Relaxed structures: Ba4SrTe5

One point defect at a time was put into Ba4SrTe5: Sr-on-Ba antisite (site 2 of 2); F interstitial. The perfect cell has 30 atoms. Its lattice was held, and the atoms relaxed.

A neutral Sr-on-Ba antisite (site 2 of 2) in Ba4SrTe5 (R-3m), 30-atom cell, relaxed in r2SCAN:
30
Lattice="0 -8.5611 0 -7.4141 4.2806 0 2.4714 -1.4269 -20.196" pbc="T T T"
Sr -4.94 -5.706 -20.158
Sr 0 -5.711 -20.158
Sr -2.474 -1.425 -20.158
Te -2.416 -4.248 -18.281
Te 0 -0.064 -18.281
Te -4.999 0.032 -18.281
Ba -4.943 -2.854 -16.278
Sr 0 -2.854 -16.267
Ba -2.471 1.427 -16.278
Te 0 -5.647 -14.269
Te -2.419 -1.457 -14.269
Te -4.995 2.823 -14.269
Ba 0 -8.552 -12.196
Ba -2.479 -4.285 -12.196
Ba -4.935 -0.005 -12.196
Te -4.943 -2.854 -10.122
Te 0 -2.854 -10.127
Te -2.471 1.427 -10.122
Ba 0 -5.704 -8.052
Ba -2.469 -1.428 -8.052
Ba -4.945 2.852 -8.052
Te 0.001 -8.56 -5.98
Te -2.472 -4.282 -5.98
Te -4.943 0 -5.98
Ba -4.941 -2.853 -3.908
Ba -0.001 -2.853 -3.908
Ba -2.471 1.425 -3.908
Te 0 -5.707 -1.831
Te -2.471 -1.427 -1.842
Te -4.943 2.854 -1.831

A neutral Sr-on-Ba antisite (site 2 of 2) in Ba4SrTe5 (R-3m), 30-atom cell, relaxed in PBEsol:
30
Lattice="0 -8.419 0 -7.291 4.2095 0 2.4303 -1.4032 -19.8515" pbc="T T T"
Sr -4.855 -5.609 -19.814
Sr 0 -5.619 -19.814
Sr -2.436 -1.4 -19.814
Te -2.377 -4.179 -17.968
Te 0 -0.062 -17.968
Te -4.914 0.031 -17.968
Ba -4.861 -2.806 -16.001
Sr 0 -2.806 -15.989
Ba -2.43 1.403 -16.001
Te 0 -5.555 -14.025
Te -2.38 -1.432 -14.025
Te -4.911 2.778 -14.025
Ba 0 -8.408 -11.988
Ba -2.44 -4.215 -11.988
Ba -4.851 -0.006 -11.988
Te 0 -2.806 -9.957
Te -4.861 -2.806 -9.948
Te -2.43 1.403 -9.948
Ba 0 -5.609 -7.915
Ba -2.427 -1.405 -7.914
Ba -4.864 2.805 -7.915
Te 0.001 -8.417 -5.878
Te -2.431 -4.211 -5.878
Te -4.861 0 -5.878
Ba -4.859 -2.805 -3.841
Ba -0.002 -2.805 -3.841
Ba -2.43 1.401 -3.841
Te 0 -5.612 -1.805
Te -2.43 -1.403 -1.809
Te -4.861 2.806 -1.805

A neutral F interstitial in Ba4SrTe5 (R-3m), 30-atom cell, relaxed in r2SCAN:
31
Lattice="0 -8.5611 0 -7.4141 4.2806 0 2.4714 -1.4269 -20.196" pbc="T T T"
Sr -2.472 -1.427 -19.923
Te 0.266 -8.406 -18.496
Te -2.472 -4.589 -18.496
Te 2.206 -4.127 -18.496
F -2.469 -1.428 -17.437
Ba -4.695 -2.711 -16.458
Ba -0.247 -2.711 -16.459
Ba -2.471 1.141 -16.458
Te 0 -5.708 -14.396
Te -4.942 2.854 -14.396
Te -2.471 -1.427 -14.025
Ba 0.056 -8.529 -12.262
Ba -2.471 -4.345 -12.262
Ba -4.998 0.032 -12.262
Te -4.935 -2.85 -10.166
Te -0.009 -2.849 -10.166
Te -2.471 1.418 -10.166
Ba 0.001 -5.707 -8.122
Ba -2.472 -1.426 -8.126
Ba -4.943 2.853 -8.122
Te -2.472 -4.281 -6.059
Te -4.944 0 -6.061
Te 0 0.001 -6.059
Ba -2.471 -7.134 -3.99
Ba -4.943 -2.855 -3.99
Ba -0.002 -2.853 -3.99
Te 0.045 -5.681 -1.953
Te -2.518 -1.4 -1.953
Te -4.943 2.801 -1.953
Sr -2.471 -4.28 -0.166
Sr -0.001 -0.001 -0.166

A neutral F interstitial in Ba4SrTe5 (R-3m), 30-atom cell, relaxed in PBEsol:
31
Lattice="0 -8.419 0 -7.291 4.2095 0 2.4303 -1.4032 -19.8515" pbc="T T T"
Sr -2.43 -1.403 -19.595
Te 0.266 -8.264 -18.175
Te -2.431 -4.517 -18.175
Te 2.166 -4.057 -18.175
F -2.428 -1.404 -17.126
Ba -4.62 -2.667 -16.172
Ba -0.24 -2.668 -16.173
Ba -2.43 1.125 -16.172
Te 0 -5.613 -14.157
Te -4.86 2.806 -14.157
Te -2.43 -1.403 -13.772
Ba 0.06 -8.385 -12.056
Ba -2.43 -4.278 -12.056
Ba -4.92 0.034 -12.055
Te -4.847 -2.8 -9.995
Te -0.014 -2.798 -9.995
Te -2.429 1.388 -9.995
Ba 0.002 -5.611 -7.988
Ba -2.433 -1.402 -7.984
Ba -4.861 2.804 -7.988
Te 0.002 -8.417 -5.959
Te -2.431 -4.212 -5.959
Te -4.863 0.001 -5.954
Ba -2.426 -7.013 -3.922
Ba -4.861 -2.812 -3.922
Ba -0.006 -2.803 -3.922
Te 0.051 -5.583 -1.921
Te -2.482 -1.373 -1.922
Te -4.861 2.748 -1.921
Sr -2.43 -4.208 -0.166
Sr -0.001 -0.001 -0.166
